Relaxed crystal structures

TlAuBr2Cl2 (C2/c), relaxed in r2SCAN+rVV10:
{"group": "C2/c", "cell": {"a": 12.261, "b": 5.815, "c": 9.848, "beta": 102.15}, "sites": [["Tl", "4e", 0, 0.2213, 0.25], ["Au", "4c", 0.25, 0.25, 0], ["Br", "8f", 0.2309, 0.0747, 0.6531], ["Cl", "8f", 0.059, 0.2654, 0.931]]}

Cs2AuCl (P4/mmm), relaxed in r2SCAN+rVV10:
{"group": "P4/mmm", "cell": {"a": 4.111, "c": 8.412}, "sites": [["Cs", "2h", 0.5, 0.5, 0.2608], ["Au", "1a", 0, 0, 0], ["Cl", "1b", 0, 0, 0.5]]}

Cs2AuICl6 (C2/m), relaxed in r2SCAN:
{"group": "I2/m", "cell": {"a": 9.505, "b": 7.034, "c": 11.592, "beta": 112.63}, "sites": [["Cs", "4i", -0.0287, 0.5, 0.2219], ["Au", "2a", 0, 0, 0], ["I", "2c", 0, 0, 0.5], ["Cl", "8j", 0.1846, 0.2325, 0.0678], ["Cl", "4i", 0.9009, 0, 0.2598]]}

TlAuCl4 (C2/c), relaxed in r2SCAN+rVV10:
{"group": "C2/c", "cell": {"a": 11.974, "b": 5.683, "c": 9.703, "beta": 100.43}, "sites": [["Tl", "4e", 0, 0.2348, 0.25], ["Au", "4c", 0.25, 0.25, 0], ["Cl", "8f", 0.2307, 0.057, 0.6495], ["Cl", "8f", 0.0569, 0.2569, 0.9277]]}

TlAuCl4 (I4/mcm), relaxed in r2SCAN+rVV10:
{"group": "I4/mcm", "cell": {"a": 7.213, "c": 13.193}, "sites": [["Tl", "4a", 0, 0, 0.25], ["Au", "4d", 0, 0.5, 0], ["Cl", "16l", 0.1616, 0.6616, 0.1219]]}

TlAuCl2 (I4/mcm), relaxed in r2SCAN:
{"group": "I4/mcm", "cell": {"a": 7.814, "c": 7.44}, "sites": [["Tl", "4a", 0, 0, 0.25], ["Au", "4d", 0, 0.5, 0], ["Cl", "8h", 0.2067, 0.7067, 0]]}

TlAuCl2 (I4/mcm), relaxed in r2SCAN+rVV10:
{"group": "I4/mcm", "cell": {"a": 7.752, "c": 7.14}, "sites": [["Tl", "4a", 0, 0, 0.25], ["Au", "4d", 0, 0.5, 0], ["Cl", "8h", 0.2083, 0.7083, 0]]}

TlAuBrCl (Ima2), relaxed in r2SCAN:
{"group": "Ima2", "cell": {"a": 7.622, "b": 7.987, "c": 7.951}, "sites": [["Tl", "4a", 0, 0, 0], ["Au", "4b", 0.25, 0.4909, 0.9869], ["Cl", "4b", 0.25, 0.2873, 0.7839], ["Br", "4b", 0.25, 0.7028, 0.2019]]}

Tl2AgAuCl4 (Fmmm), relaxed in r2SCAN:
{"group": "Fmmm", "cell": {"a": 10.602, "b": 11.414, "c": 7.47}, "sites": [["Tl", "8f", 0.25, 0.25, 0.25], ["Au", "4a", 0, 0, 0], ["Ag", "4b", 0, 0, 0.5], ["Cl", "8g", 0.2156, 0, 0], ["Cl", "8h", 0, 0.292, 0]]}
